Relaxed structures from a DFT study of Co substituting for Si at the asymmetric 61.9° grain boundary (1 -5 5)/(-7 -1 1) (Σ17) in fluorite CoSi2

They can include metastable forms and reference structures, such as a clean host or a free molecule. Learned potentials proposed many of the starting structures, and made any amorphous part.

A form of the boundary (Co88Si152), relaxed in r2SCAN:
240
Lattice="7.5173 0 -0.0005 1.8793 13.4211 0.0066 -3.7479 5.8063 29.2122" pbc="T T T"
Si 3.759 1.275 0.233
Si 7.517 1.275 0.233
Co 1.88 2.637 0.352
Co 5.639 2.637 0.352
Si 3.76 3.985 0.672
Si 7.518 3.985 0.672
Si 3.759 6.591 0.929
Si 7.517 6.591 0.929
Co 1.879 7.943 1.044
Co 5.638 7.944 1.044
Si 3.759 9.232 1.293
Si 7.517 9.232 1.292
Si 3.757 11.708 1.808
Si 7.516 11.708 1.808
Co 1.878 12.991 1.9
Co 5.636 12.991 1.9
Si 1.878 0.953 1.954
Si 5.637 0.953 1.954
Si 1.88 3.756 2.369
Si 5.639 3.756 2.369
Co 3.76 5.157 2.788
Co 7.519 5.157 2.788
Si 1.88 6.489 2.807
Si 5.639 6.489 2.807
Si 1.879 9.043 2.945
Si 5.638 9.043 2.945
Si 1.878 11.559 3.705
Si 5.637 11.559 3.705
Co 3.758 10.045 3.762
Co 7.517 10.046 3.762
Si 1.88 14.148 3.845
Si 5.639 14.148 3.845
Co 1.879 2.053 3.931
Co 5.638 2.053 3.931
Si 0 3.27 4.064
Si 3.758 3.27 4.064
Si 3.76 6.626 4.528
Si 7.519 6.627 4.528
Co 1.881 7.951 4.822
Co 5.639 7.951 4.822
Si 3.759 14.087 5.648
Si 7.518 14.087 5.648
Si 1.882 3.482 5.728
Si 5.64 3.482 5.727
Co 0.002 4.762 5.717
Co 3.761 4.762 5.717
Co 1.879 10.327 5.723
Co 5.639 10.327 5.723
Co 1.88 12.802 5.715
Co 5.639 12.802 5.715
Si 3.76 8.838 5.904
Si 7.518 8.838 5.904
Si 1.881 6.042 6.118
Si 5.639 6.042 6.118
Si 3.76 11.597 6.284
Si 7.518 11.598 6.285
Co 1.881 8.138 7.41
Co 5.639 8.138 7.41
Si 1.881 13.988 7.545
Si 5.64 13.988 7.545
Si 1.881 2.28 7.715
Si 5.64 2.28 7.715
Si 0.002 4.306 7.886
Si 3.761 4.306 7.886
Co 3.759 9.968 7.854
Co 7.518 9.968 7.854
Co 1.88 11.826 8.135
Co 5.638 11.826 8.135
Si 1.882 6.192 8.538
Si 5.641 6.192 8.538
Si 0.002 7.828 8.8
Si 3.76 7.829 8.8
Co 0.001 2.235 9.01
Co 3.76 2.235 9.01
Si 1.88 9.736 9.15
Si 5.639 9.737 9.15
Co 1.881 3.996 9.387
Co 5.64 3.996 9.387
Si 3.76 11.657 9.511
Si 7.518 11.657 9.511
Co 0.003 5.716 9.753
Co 3.762 5.716 9.753
Si 1.881 13.374 9.94
Si 5.64 13.374 9.94
Co 0.002 9.474 10.392
Co 3.76 9.474 10.392
Si 3.761 15.217 10.397
Si 7.519 15.217 10.397
Si 0.003 3.676 10.842
Si 3.761 3.676 10.842
Si 1.882 5.604 11.182
Si 5.641 5.604 11.182
Co 3.761 13.15 11.21
Co 7.519 13.15 11.21
Si 0.003 7.407 11.43
Si 3.762 7.407 11.43
Si 1.88 9.247 11.753
Si 5.639 9.247 11.753
Co 1.882 3.445 12
Co 5.641 3.445 12
Si 0.004 11.04 12.127
Si 3.763 11.04 12.127
Si 1.881 12.898 12.544
Si 5.639 12.898 12.544
Co 1.882 7.181 12.745
Co 5.641 7.181 12.745
Si 3.763 14.728 12.924
Si 7.522 14.728 12.924
Si 0.002 3.169 13.333
Si 3.761 3.169 13.333
Co 1.884 10.79 13.443
Co 5.642 10.79 13.443
Si 1.885 5.05 13.689
Si 5.644 5.05 13.689
Si 0.002 6.891 14.065
Si 3.76 6.891 14.065
Co 1.883 14.479 14.229
Co 5.642 14.479 14.229
Si 1.885 8.714 14.452
Si 5.643 8.714 14.452
Si 0.003 10.528 14.757
Si 3.762 10.528 14.757
Co 0.005 4.763 14.98
Co 3.764 4.763 14.98
Si 1.887 12.351 15.144
Si 5.645 12.351 15.144
Si 0.003 14.192 15.52
Si 3.762 14.192 15.52
Co 0.005 8.452 15.766
Co 3.763 8.452 15.766
Si 1.886 16.073 15.876
Si 5.644 16.073 15.876
Si -1.875 4.514 16.285
Si 1.884 4.514 16.285
Co 0.006 12.061 16.464
Co 3.765 12.061 16.464
Si 0.008 6.344 16.665
Si 3.766 6.344 16.665
Si 1.884 8.202 17.082
Si 5.643 8.202 17.082
Co 0.006 15.797 17.209
Co 3.765 15.797 17.209
Si 0.008 9.995 17.456
Si 3.766 9.995 17.456
Si 1.885 11.835 17.779
Si 5.644 11.835 17.779
Co -1.873 6.092 17.999
Co 1.886 6.092 17.999
Si 0.006 13.638 18.028
Si 3.765 13.638 18.028
Si 1.885 15.566 18.367
Si 5.644 15.566 18.367
Si -1.872 4.025 18.812
Si 1.886 4.025 18.812
Co 1.887 9.768 18.817
Co 5.645 9.768 18.817
Si 0.007 5.868 19.269
Si 3.765 5.868 19.269
Co 1.885 13.526 19.456
Co 5.644 13.526 19.456
Si -1.871 7.585 19.698
Si 1.887 7.585 19.698
Co 0.007 15.246 19.822
Co 3.765 15.246 19.822
Si 0.008 9.505 20.059
Si 3.766 9.505 20.059
Co 1.887 17.007 20.199
Co 5.646 17.007 20.199
Si 1.887 11.413 20.409
Si 5.645 11.414 20.409
Si 0.006 13.05 20.671
Si 3.765 13.05 20.671
Co 0.008 7.416 21.074
Co 3.767 7.416 21.074
Si 1.886 14.936 21.323
Si 5.644 14.936 21.323
Co -1.871 9.274 21.355
Co 1.888 9.274 21.355
Si 0.007 16.962 21.494
Si 3.766 16.962 21.494
Si 0.007 5.254 21.664
Si 3.766 5.254 21.664
Co 0.008 11.104 21.799
Co 3.766 11.104 21.799
Si -1.871 7.644 22.924
Si 1.887 7.645 22.925
Si 0.007 13.2 23.091
Si 3.766 13.2 23.091
Si -1.871 10.404 23.305
Si 1.887 10.404 23.305
Co 0.008 6.44 23.494
Co 3.766 6.44 23.494
Co 0.008 8.915 23.486
Co 3.767 8.915 23.486
Co 1.886 14.48 23.492
Co 5.645 14.48 23.492
Si 0.007 15.76 23.482
Si 3.765 15.76 23.482
Si -1.871 5.155 23.561
Si 1.888 5.155 23.561
Co 0.008 11.291 24.387
Co 3.766 11.291 24.387
Si -1.872 12.615 24.681
Si 1.887 12.615 24.681
Si 1.888 15.972 25.145
Si 5.647 15.972 25.145
Co 0.009 17.189 25.278
Co 3.768 17.189 25.278
Si 0.008 5.094 25.364
Si 3.767 5.094 25.364
Co -1.87 9.196 25.447
Co 1.889 9.197 25.447
Si 0.01 7.683 25.504
Si 3.768 7.683 25.504
Si 0.009 10.199 26.264
Si 3.768 10.199 26.264
Si 0.008 12.753 26.402
Si 3.767 12.753 26.402
Co -1.872 14.085 26.421
Co 1.887 14.085 26.421
Si 0.008 15.486 26.84
Si 3.767 15.486 26.84
Co 0.011 6.251 27.309
Co 3.769 6.251 27.309
Si 0.01 18.289 27.255
Si 3.769 18.289 27.255
Si -1.869 7.534 27.401
Si 1.89 7.534 27.401
Si -1.87 10.01 27.917
Si 1.888 10.01 27.917
Co 0.009 11.298 28.165
Co 3.768 11.299 28.165
Si -1.87 12.651 28.28
Si 1.888 12.651 28.28
Si -1.871 15.257 28.537
Si 1.887 15.257 28.537
Co 0.008 16.605 28.857
Co 3.767 16.604 28.857
Si -1.87 17.967 28.976
Si 1.888 17.967 28.976

A form of the boundary (Co88Si152), relaxed in r2SCAN:
240
Lattice="7.5173 0 0.0003 1.8793 13.4211 0.0068 -3.7511 5.7664 29.1864" pbc="T T T"
Si 3.751 1.292 0.211
Si 7.52 1.29 0.212
Co 5.639 2.658 0.311
Co 1.878 2.648 0.391
Si 3.762 3.999 0.67
Si 7.516 4.001 0.67
Si 3.76 6.588 0.932
Si 7.513 6.58 0.931
Co 1.874 7.931 1.054
Co 5.642 7.936 1.051
Si 3.758 9.214 1.339
Si 7.518 9.221 1.272
Si 7.515 11.673 1.698
Si 3.757 11.726 1.807
Si 5.637 1.027 1.883
Co 1.85 13.009 1.919
Co 5.664 13.009 1.919
Si 1.879 0.966 1.965
Si 5.639 3.745 2.362
Si 1.877 3.775 2.39
Co 3.77 5.152 2.796
Co 7.506 5.156 2.803
Si 1.877 6.482 2.817
Si 5.642 6.496 2.819
Si 1.836 9.032 2.959
Si 5.678 9.037 2.955
Co 7.515 10.171 3.701
Si 1.959 11.494 3.712
Si 5.554 11.495 3.714
Co 7.516 12.865 3.728
Co 3.756 9.971 3.799
Si 0.073 0.77 3.852
Si 3.684 0.771 3.851
Co 5.639 2.001 3.923
Co 1.877 2.072 3.953
Si -0.011 3.276 4.072
Si 3.769 3.271 4.068
Si 3.762 6.638 4.532
Si 7.516 6.661 4.545
Co 1.894 7.95 4.84
Co 5.626 7.961 4.841
Si 3.758 14.03 5.642
Si 1.878 3.503 5.729
Si 5.64 3.472 5.725
Co -0.01 4.774 5.71
Co 3.77 4.759 5.705
Co 1.826 10.309 5.746
Co 1.82 12.78 5.664
Co 5.694 12.78 5.664
Co 5.69 10.311 5.75
Si 7.516 14.148 5.759
Si 3.758 8.864 5.939
Si 1.887 6.034 6.116
Si 5.631 6.047 6.121
Si 7.518 8.873 6.082
Si 3.757 11.54 6.256
Si 7.518 11.492 6.668
Co 1.922 8.142 7.385
Co 5.598 8.147 7.386
Si 1.89 13.984 7.513
Si 5.63 13.985 7.512
Si 1.879 2.273 7.687
Si 5.639 2.295 7.729
Si -0.001 4.322 7.883
Si 3.764 4.314 7.878
Co 3.76 9.959 7.913
Co 1.919 11.801 8.059
Co 5.598 11.802 8.057
Si 1.871 6.204 8.536
Si 5.651 6.208 8.54
Si 0.002 7.937 8.71
Si 3.759 7.827 8.821
Co 0.007 2.222 8.989
Co 3.751 2.222 8.989
Si 1.823 9.722 9.128
Si 5.697 9.724 9.129
Co 1.879 3.988 9.376
Co 5.641 3.986 9.384
Si 7.518 11.568 9.4
Si 3.76 11.62 9.528
Co 0.002 5.74 9.732
Co 3.762 5.707 9.742
Si 1.882 13.345 9.904
Si 5.639 13.345 9.904
Co 0.002 9.465 10.423
Co 3.76 9.46 10.405
Si 3.758 15.203 10.381
Si 7.52 15.193 10.377
Si 0.003 3.68 10.821
Si 3.76 3.664 10.829
Co 7.519 13.104 11.146
Si 1.878 5.595 11.166
Si 5.644 5.594 11.169
Co 3.76 13.134 11.191
Si 0.003 7.398 11.424
Si 3.762 7.394 11.432
Si 1.885 9.228 11.748
Si 5.635 9.229 11.749
Co 1.88 3.433 11.985
Co 5.643 3.425 11.982
Si 0.004 11.024 12.13
Si 3.763 11.026 12.132
Si 1.873 12.874 12.516
Si 5.646 12.875 12.516
Co 1.883 7.153 12.741
Co 5.639 7.153 12.743
Si 3.763 14.712 12.905
Si 7.522 14.694 12.888
Si 0 3.154 13.319
Si 3.762 3.154 13.32
Co 1.886 10.777 13.44
Co 5.64 10.779 13.438
Si 1.884 5.027 13.687
Si 5.644 5.024 13.683
Si 0.002 6.865 14.05
Si 3.76 6.865 14.055
Co 1.88 14.46 14.204
Co 5.645 14.461 14.203
Si 1.884 8.696 14.434
Si 5.644 8.697 14.438
Si 0.003 10.505 14.745
Si 3.763 10.506 14.75
Co 0.002 4.741 14.981
Co 3.767 4.742 14.98
Si 1.886 12.337 15.128
Si 5.645 12.337 15.133
Si 0.003 14.178 15.501
Si 3.763 14.175 15.497
Co 0.007 8.423 15.745
Co 3.761 8.425 15.744
Si 1.884 16.048 15.864
Si 5.647 16.048 15.865
Si -1.875 4.508 16.295
Si 1.884 4.49 16.279
Co 0.008 12.049 16.441
Co 3.763 12.049 16.443
Si 0.001 6.327 16.667
Si 3.773 6.328 16.668
Si 1.884 8.176 17.052
Si 5.642 8.178 17.053
Co 0.004 15.777 17.202
Co 3.767 15.769 17.199
Si 0.012 9.973 17.435
Si 3.761 9.974 17.436
Si 1.885 11.808 17.752
Si 5.643 11.804 17.76
Co -1.872 6.098 18.038
Co 1.886 6.068 17.993
Si 0.003 13.608 18.014
Si 3.768 13.607 18.018
Si 1.887 15.538 18.355
Si 5.643 15.522 18.363
Si -1.873 4.009 18.807
Si 1.889 3.999 18.803
Co 1.887 9.742 18.779
Co 5.645 9.737 18.761
Si 0.008 5.857 19.28
Si 3.765 5.858 19.279
Co 1.884 13.495 19.442
Co 5.645 13.462 19.451
Si 1.887 7.582 19.656
Si -1.871 7.634 19.784
Co 0.006 15.216 19.8
Co 3.768 15.214 19.807
Si -0.05 9.478 20.054
Si 3.824 9.48 20.056
Co 1.896 16.98 20.194
Co 5.639 16.98 20.195
Si 1.887 11.375 20.363
Si 5.645 11.265 20.474
Si -0.005 12.994 20.644
Si 3.776 12.998 20.647
Co 0.048 7.4 21.127
Co 3.728 7.401 21.125
Co 1.887 9.243 21.271
Si 1.883 14.888 21.306
Si 5.648 14.88 21.301
Si 0.007 16.907 21.454
Si 3.768 16.929 21.497
Si 0.017 5.217 21.671
Si 3.757 5.218 21.671
Co 0.049 11.055 21.798
Co 3.725 11.06 21.799
Si -1.871 7.71 22.516
Si 1.889 7.662 22.928
Si -1.871 10.329 23.102
Si 0.016 13.155 23.063
Si 3.759 13.168 23.068
Si 1.888 10.338 23.244
Si -1.869 5.054 23.425
Co -0.043 8.891 23.433
Co 3.821 8.893 23.438
Si 1.889 5.172 23.542
Co -0.047 6.422 23.52
Co 3.827 6.422 23.519
Co 1.876 14.443 23.479
Co 5.657 14.428 23.474
Si 0.007 15.73 23.459
Si 3.768 15.699 23.455
Co 0.021 11.241 24.343
Co 3.752 11.252 24.343
Si -1.869 12.541 24.638
Si 1.885 12.564 24.652
Si 1.878 15.931 25.116
Si 5.658 15.926 25.112
Co 3.769 17.13 25.23
Si 0.084 5.01 25.326
Si 3.694 5.011 25.325
Co 0.008 17.201 25.261
Co 1.89 9.231 25.385
Co -1.869 6.337 25.456
Si 0.092 7.707 25.47
Si 3.688 7.708 25.472
Co -1.868 9.031 25.483
Si -0.031 10.165 26.228
Si 3.811 10.17 26.225
Si 0.005 12.706 26.365
Si 3.77 12.72 26.366
Co -1.86 14.046 26.381
Co 1.877 14.05 26.388
Si 3.769 15.427 26.794
Si 0.008 15.457 26.822
Si 3.768 18.236 27.218
Co -0.018 6.193 27.264
Co 3.797 6.193 27.264
Si 0.01 18.175 27.301
Si 1.89 7.476 27.377
Si -1.868 7.529 27.486
Si 1.889 9.988 27.845
Si -1.872 9.981 27.912
Co 0.004 11.266 28.133
Co 3.773 11.271 28.13
Si -1.867 12.622 28.252
Si 1.887 12.614 28.251
Si -1.869 15.201 28.514
Si 1.885 15.203 28.514
Co 3.769 16.554 28.793
Co 0.008 16.545 28.873
Si -1.873 17.912 28.972
Si 1.895 17.91 28.973

A form of the boundary (Co88Si152), relaxed in r2SCAN:
240
Lattice="7.5173 0 0.0005 1.8793 13.4211 0.0062 -3.7501 5.7696 29.1783" pbc="T T T"
Si 3.753 1.29 0.213
Si 7.519 1.289 0.214
Co 5.638 2.655 0.31
Co 1.879 2.643 0.394
Si 3.765 4 0.672
Si 7.514 3.997 0.67
Si 3.759 6.593 0.934
Si 7.514 6.577 0.929
Co 5.647 7.937 1.048
Co 1.87 7.935 1.055
Si 3.759 9.213 1.345
Si 7.518 9.22 1.253
Si 7.515 11.679 1.698
Si 3.757 11.718 1.803
Si 5.637 1.023 1.884
Co 1.847 13.001 1.926
Co 5.668 13.001 1.927
Si 1.879 0.961 1.968
Si 5.637 3.744 2.362
Si 1.88 3.78 2.388
Co 3.771 5.161 2.798
Co 7.507 5.152 2.798
Si 1.876 6.485 2.817
Si 5.643 6.499 2.817
Si 1.826 9.037 2.958
Si 5.689 9.04 2.953
Si 1.998 11.493 3.729
Si 5.517 11.494 3.73
Co 3.757 9.941 3.771
Co 7.515 10.174 3.79
Co 7.515 12.831 3.762
Si 0.077 0.77 3.851
Si 3.68 0.77 3.851
Co 5.636 1.991 3.923
Co 1.88 2.08 3.946
Si -0.014 3.27 4.066
Si 3.771 3.277 4.066
Si 7.516 6.649 4.537
Si 3.762 6.656 4.537
Co 1.894 7.955 4.841
Co 5.625 7.965 4.84
Si 3.757 14.037 5.638
Si 1.881 3.499 5.727
Si 5.638 3.477 5.722
Co -0.008 4.764 5.701
Co 3.769 4.77 5.708
Co 1.835 12.796 5.664
Co 5.68 12.797 5.665
Co 1.958 10.314 5.761
Co 5.558 10.317 5.765
Si 7.517 14.154 5.765
Si 7.518 8.883 5.897
Si 1.875 6.035 6.113
Si 5.643 6.047 6.118
Si 3.759 8.863 6.103
Si 7.517 11.51 6.259
Si 3.758 11.559 6.6
Co 1.84 8.137 7.378
Co 5.679 8.142 7.379
Si 1.88 13.987 7.515
Si 5.64 13.988 7.516
Si 1.881 2.273 7.69
Si 5.638 2.308 7.73
Si 0.002 4.313 7.876
Si 3.762 4.323 7.881
Co 7.519 9.947 7.905
Co 1.839 11.803 8.05
Co 5.681 11.803 8.052
Si 1.892 6.202 8.536
Si 5.631 6.206 8.537
Si 3.759 7.933 8.706
Si 0.002 7.824 8.818
Co 0.007 2.225 8.989
Co 3.753 2.226 8.989
Si 1.943 9.727 9.115
Si 5.579 9.727 9.116
Co 1.883 3.987 9.373
Co 5.638 3.991 9.386
Si 3.76 11.572 9.386
Si 7.519 11.619 9.519
Co 0.004 5.706 9.742
Co 3.761 5.739 9.73
Si 1.882 13.344 9.901
Si 5.64 13.345 9.902
Co 0.002 9.462 10.396
Co 3.76 9.465 10.411
Si 3.762 15.195 10.375
Si 7.518 15.203 10.38
Si 0.005 3.664 10.829
Si 3.759 3.682 10.821
Co 3.761 13.103 11.141
Si 1.885 5.593 11.165
Si 5.638 5.598 11.167
Co 7.52 13.134 11.184
Si 0.004 7.396 11.428
Si 3.762 7.4 11.421
Si 1.877 9.23 11.741
Si 5.644 9.23 11.74
Co 1.885 3.426 11.983
Co 5.639 3.435 11.982
Si 0.006 11.025 12.124
Si 3.764 11.023 12.122
Si 1.888 12.874 12.511
Si 5.633 12.875 12.511
Co 1.88 7.155 12.738
Co 5.643 7.157 12.739
Si 3.765 14.693 12.883
Si 7.522 14.712 12.901
Si 0.003 3.154 13.318
Si 3.761 3.155 13.317
Co 1.882 10.778 13.433
Co 5.645 10.777 13.434
Si 1.886 5.027 13.68
Si 5.644 5.029 13.684
Si 3.76 6.868 14.047
Si 0.003 6.867 14.053
Co 1.887 14.46 14.198
Co 5.64 14.46 14.199
Si 1.886 8.697 14.435
Si 5.644 8.698 14.431
Si 0.005 10.506 14.745
Si 3.763 10.507 14.741
Co 0.009 4.744 14.977
Co 3.761 4.744 14.978
Si 1.888 12.336 15.129
Si 5.646 12.337 15.123
Si 0.005 14.175 15.492
Si 3.763 14.177 15.496
Co 0.003 8.427 15.742
Co 3.767 8.426 15.743
Si 1.888 16.049 15.859
Si 5.645 16.05 15.858
Si -1.873 4.492 16.275
Si 1.884 4.511 16.293
Co 0.006 12.047 16.437
Co 3.768 12.049 16.438
Si 0.016 6.329 16.665
Si 3.76 6.33 16.665
Si 1.885 8.181 17.054
Si 5.643 8.179 17.052
Co 0.01 15.769 17.194
Co 3.764 15.778 17.193
Si 0.005 9.974 17.436
Si 3.772 9.974 17.435
Si 5.645 11.808 17.748
Si 1.887 11.804 17.755
Co -1.872 6.07 17.992
Co 1.887 6.101 18.035
Si 0.011 13.606 18.008
Si 3.763 13.611 18.011
Si 5.643 15.54 18.347
Si 1.89 15.522 18.355
Si -1.869 4.001 18.796
Si 1.887 4.009 18.801
Co 1.888 9.739 18.765
Co 5.646 9.742 18.78
Si 0.008 5.859 19.274
Si 3.767 5.86 19.275
Co 1.887 13.465 19.446
Co 5.645 13.498 19.434
Si -1.871 7.585 19.657
Si 1.889 7.632 19.79
Co 0.01 15.213 19.79
Co 3.766 15.217 19.803
Si 0.07 9.477 20.06
Si 3.706 9.477 20.061
Co 1.896 16.978 20.187
Co 5.641 16.979 20.187
Si 5.647 11.38 20.358
Si 1.889 11.271 20.47
Si 0.018 12.998 20.639
Si 3.756 13.002 20.64
Co -0.033 7.401 21.124
Co 3.809 7.401 21.126
Co -1.871 9.257 21.27
Si 1.887 14.881 21.295
Si 5.647 14.891 21.3
Si 0.01 16.896 21.446
Si 3.768 16.931 21.486
Si 0.009 5.216 21.66
Si 3.769 5.217 21.661
Co -0.03 11.062 21.797
Co 3.808 11.067 21.798
Si 1.89 7.645 22.576
Si -1.869 7.694 22.917
Si 1.89 10.341 23.073
Si 0.005 13.157 23.058
Si 3.773 13.169 23.063
Si -1.869 10.321 23.279
Si -1.868 5.05 23.411
Co 0.091 8.887 23.411
Co 3.691 8.89 23.415
Si 3.768 15.705 23.449
Si 1.891 5.167 23.538
Co -0.031 6.407 23.511
Co 3.814 6.408 23.512
Co 1.88 14.434 23.468
Co 5.657 14.44 23.475
Si 0.01 15.727 23.454
Co 0.024 11.239 24.336
Co 3.754 11.249 24.335
Si 1.886 12.548 24.639
Si -1.867 12.555 24.639
Si 1.878 15.927 25.11
Si 5.662 15.934 25.11
Co 3.769 17.124 25.23
Si 0.089 5.012 25.319
Si 3.692 5.013 25.318
Co 0.012 17.213 25.253
Co -1.867 6.373 25.414
Si 0.132 7.71 25.446
Si 3.651 7.711 25.447
Co -1.867 9.03 25.386
Co 1.891 9.263 25.405
Si -0.04 10.164 26.223
Si 3.822 10.167 26.218
Si 0.006 12.705 26.359
Si 3.772 12.719 26.359
Co 1.878 14.043 26.378
Co -1.858 14.052 26.378
Si 3.769 15.424 26.788
Si 0.011 15.46 26.814
Co -0.019 6.203 27.249
Co 3.801 6.203 27.25
Si 3.769 18.243 27.208
Si 0.012 18.181 27.292
Si 1.892 7.486 27.373
Si -1.867 7.525 27.478
Si 1.89 9.991 27.831
Si -1.87 9.984 27.923
Co 0.001 11.267 28.128
Co 3.779 11.269 28.121
Si -1.865 12.627 28.246
Si 1.889 12.611 28.242
Si -1.865 15.207 28.506
Si 1.884 15.204 28.504
Co 3.769 16.561 28.782
Co 0.011 16.549 28.866
Si -1.871 17.915 28.962
Si 1.895 17.914 28.963

A form of the boundary (Co88Si152), relaxed in r2SCAN:
240
Lattice="7.5173 0 -0.001 1.8793 13.4211 0.0095 -3.7566 5.7306 29.1713" pbc="T T T"
Si 3.76 1.29 0.212
Si 7.512 1.291 0.21
Co 1.879 2.652 0.31
Co 5.637 2.639 0.382
Si 3.755 3.993 0.665
Si 7.523 3.994 0.662
Si 3.755 6.576 0.933
Si 7.517 6.591 0.933
Co 1.887 7.937 1.055
Co 5.63 7.935 1.053
Si 3.759 9.219 1.26
Si 7.518 9.215 1.347
Si 3.756 11.68 1.705
Si 7.516 11.725 1.799
Si 1.878 1.026 1.888
Co 1.909 13.007 1.923
Co 5.605 13.007 1.922
Si 5.638 0.963 1.96
Si 1.879 3.737 2.364
Si 5.636 3.772 2.381
Co 3.746 5.134 2.788
Co 7.529 5.134 2.779
Si 1.882 6.485 2.82
Si 5.635 6.475 2.814
Si 1.936 9.03 2.973
Si 5.58 9.032 2.966
Si 1.776 11.498 3.708
Si 5.739 11.501 3.704
Si -0.078 0.776 3.847
Si 3.834 0.777 3.848
Co 7.516 9.977 3.776
Co 3.758 10.211 3.767
Co 3.757 12.855 3.764
Co 1.878 1.991 3.933
Co 5.636 2.074 3.933
Si 0.01 3.268 4.069
Si 3.746 3.268 4.072
Si 3.755 6.603 4.544
Si 7.521 6.583 4.534
Co 1.859 7.905 4.833
Co 5.658 7.9 4.816
Si 7.516 14.06 5.638
Si 5.635 3.477 5.736
Co 0.001 4.727 5.718
Co 3.755 4.738 5.715
Co 1.862 10.27 5.745
Co 5.656 10.28 5.729
Co 1.928 12.793 5.651
Co 5.587 12.796 5.651
Si 1.88 3.463 5.753
Si 3.757 14.198 5.812
Si 3.76 8.812 5.86
Si 7.514 8.769 5.922
Si 5.639 5.999 6.135
Si 1.876 6.006 6.169
Si 7.517 11.588 6.249
Si 3.758 11.533 6.251
Co 1.871 8.077 7.42
Co 5.637 8.128 7.376
Si 1.858 13.949 7.525
Si 5.656 13.948 7.525
Si 5.635 2.24 7.689
Si 1.877 2.342 7.831
Co 3.751 9.93 7.836
Co 7.514 9.958 7.832
Si 0.051 4.292 7.922
Si 3.7 4.29 7.92
Co 1.889 11.784 8.085
Co 5.618 11.785 8.088
Si 5.635 6.174 8.53
Si 1.876 6.049 8.576
Si 0.006 7.792 8.779
Si 3.743 7.789 8.784
Co -0.034 2.179 8.993
Co 3.787 2.18 8.992
Si 1.874 9.691 9.128
Si 5.634 9.69 9.125
Co 5.636 3.954 9.405
Si 3.754 11.638 9.484
Si 7.513 11.642 9.469
Co -0.039 5.714 9.759
Co 3.79 5.709 9.757
Si 1.876 13.347 9.914
Si 5.635 13.348 9.914
Co -0.003 9.461 10.366
Co 3.753 9.462 10.37
Si 7.513 15.181 10.377
Si 3.755 15.266 10.371
Si 0.075 3.656 10.782
Si 3.68 3.655 10.783
Si 1.876 5.504 11.106
Si 5.634 5.587 11.165
Co 3.756 13.144 11.176
Co 7.513 13.105 11.188
Si -0.004 7.383 11.412
Si 3.757 7.381 11.411
Si 1.877 9.209 11.728
Si 5.633 9.217 11.723
Co 5.636 3.421 11.953
Co 1.877 3.392 12.064
Si 0 11.003 12.113
Si 3.758 11.024 12.102
Si 1.879 12.862 12.518
Si 5.63 12.865 12.518
Co 1.877 7.127 12.703
Co 5.634 7.164 12.739
Si 3.758 14.683 12.918
Si 7.516 14.697 12.892
Si -0.025 3.134 13.314
Si 3.778 3.134 13.315
Co 1.884 10.751 13.42
Co 5.632 10.755 13.421
Si 1.88 5.02 13.679
Si 5.637 5.022 13.659
Si 0.002 6.859 14.04
Si 3.75 6.859 14.042
Co 1.862 14.432 14.203
Co 5.653 14.432 14.206
Si 1.882 8.67 14.418
Si 5.636 8.687 14.443
Si 0 10.486 14.723
Si 3.755 10.503 14.749
Co -0.017 4.741 14.961
Co 3.775 4.74 14.963
Si 1.886 12.314 15.125
Si 5.635 12.314 15.127
Si -0.001 14.151 15.508
Si 3.756 14.153 15.487
Co 0.005 8.418 15.746
Co 3.752 8.422 15.747
Si 1.858 16.039 15.852
Si 5.661 16.039 15.853
Si 1.878 4.49 16.249
Si -1.88 4.476 16.275
Co 0.002 12.009 16.427
Co 3.759 12.046 16.463
Si 0.006 6.308 16.649
Si 3.757 6.311 16.649
Si 1.879 8.149 17.065
Si 5.637 8.17 17.054
Co 3.759 15.781 17.103
Co 0 15.752 17.214
Si 0.004 9.956 17.444
Si 3.76 9.964 17.438
Si 1.879 11.792 17.756
Si 5.641 11.79 17.755
Co 1.88 6.029 17.99
Co -1.877 6.068 17.979
Si 0.002 13.586 18.002
Si 3.76 13.669 18.06
Si 1.956 15.518 18.384
Si 5.561 15.517 18.385
Si 1.881 3.907 18.796
Si -1.877 3.992 18.79
Co 1.883 9.711 18.797
Co 5.639 9.712 18.8
Si 0.002 5.825 19.253
Si 3.76 5.826 19.253
Co 1.846 13.464 19.409
Co 5.675 13.459 19.408
Si -1.877 7.531 19.698
Si 1.882 7.535 19.682
Co 0 15.218 19.762
Si 0.002 9.483 20.042
Si 3.762 9.482 20.039
Co 1.849 16.993 20.175
Co 5.671 16.994 20.174
Si 1.893 11.384 20.383
Si 5.63 11.381 20.388
Si 0.001 12.999 20.637
Si 3.76 13.124 20.59
Co 0.018 7.388 21.078
Co 3.748 7.389 21.081
Si 1.936 14.883 21.247
Si 5.585 14.881 21.245
Co -1.878 9.215 21.335
Co 1.885 9.243 21.33
Si 3.759 16.831 21.336
Si 0.001 16.933 21.478
Si -0.019 5.225 21.642
Si 3.778 5.224 21.642
Co 3.766 11.096 21.747
Co -0.001 11.045 21.791
Si -1.881 7.585 22.918
Si 1.878 7.64 22.915
Si -0.003 13.174 23.032
Si 3.761 13.167 22.998
Si -1.878 10.404 23.245
Si 1.876 10.361 23.307
Si 1.879 4.975 23.355
Co -0.02 8.893 23.438
Co 3.774 8.903 23.422
Co 5.635 14.446 23.449
Si 0.001 15.695 23.431
Si 3.757 15.71 23.414
Si -1.88 5.113 23.529
Co 0.049 6.377 23.515
Co 3.708 6.379 23.516
Co 1.882 14.435 23.452
Co 3.777 11.268 24.334
Co -0.022 11.273 24.35
Si -1.885 12.59 24.633
Si 1.882 12.57 24.623
Si 1.89 15.905 25.095
Si 5.626 15.905 25.097
Co 0 17.099 25.234
Co 3.758 17.182 25.234
Si -0.077 4.975 25.31
Si 3.835 4.976 25.31
Co 1.879 6.318 25.403
Co 1.878 8.962 25.399
Co -1.88 9.196 25.39
Si -0.102 7.672 25.463
Si 3.86 7.675 25.459
Si 0.057 10.141 26.201
Si 3.7 10.143 26.194
Si 3.754 12.688 26.346
Si 0.002 12.698 26.353
Co -1.893 14.039 26.388
Co 1.89 14.039 26.379
Si 0 15.401 26.785
Si 3.757 15.436 26.802
Co 0.032 6.166 27.244
Co 3.727 6.166 27.244
Si -0.001 18.209 27.207
Si 3.759 18.147 27.279
Si -1.88 7.448 27.367
Si 1.88 7.492 27.461
Si -1.882 9.958 27.82
Si 1.878 9.953 27.907
Co 0.007 11.237 28.114
Co 3.749 11.236 28.112
Si -1.881 12.582 28.234
Si 1.881 12.597 28.234
Si -1.886 15.179 28.504
Si 1.881 15.18 28.502
Co -0.001 16.534 28.785
Co 3.757 16.521 28.857
Si -1.876 17.881 28.956
Si 1.877 17.883 28.955
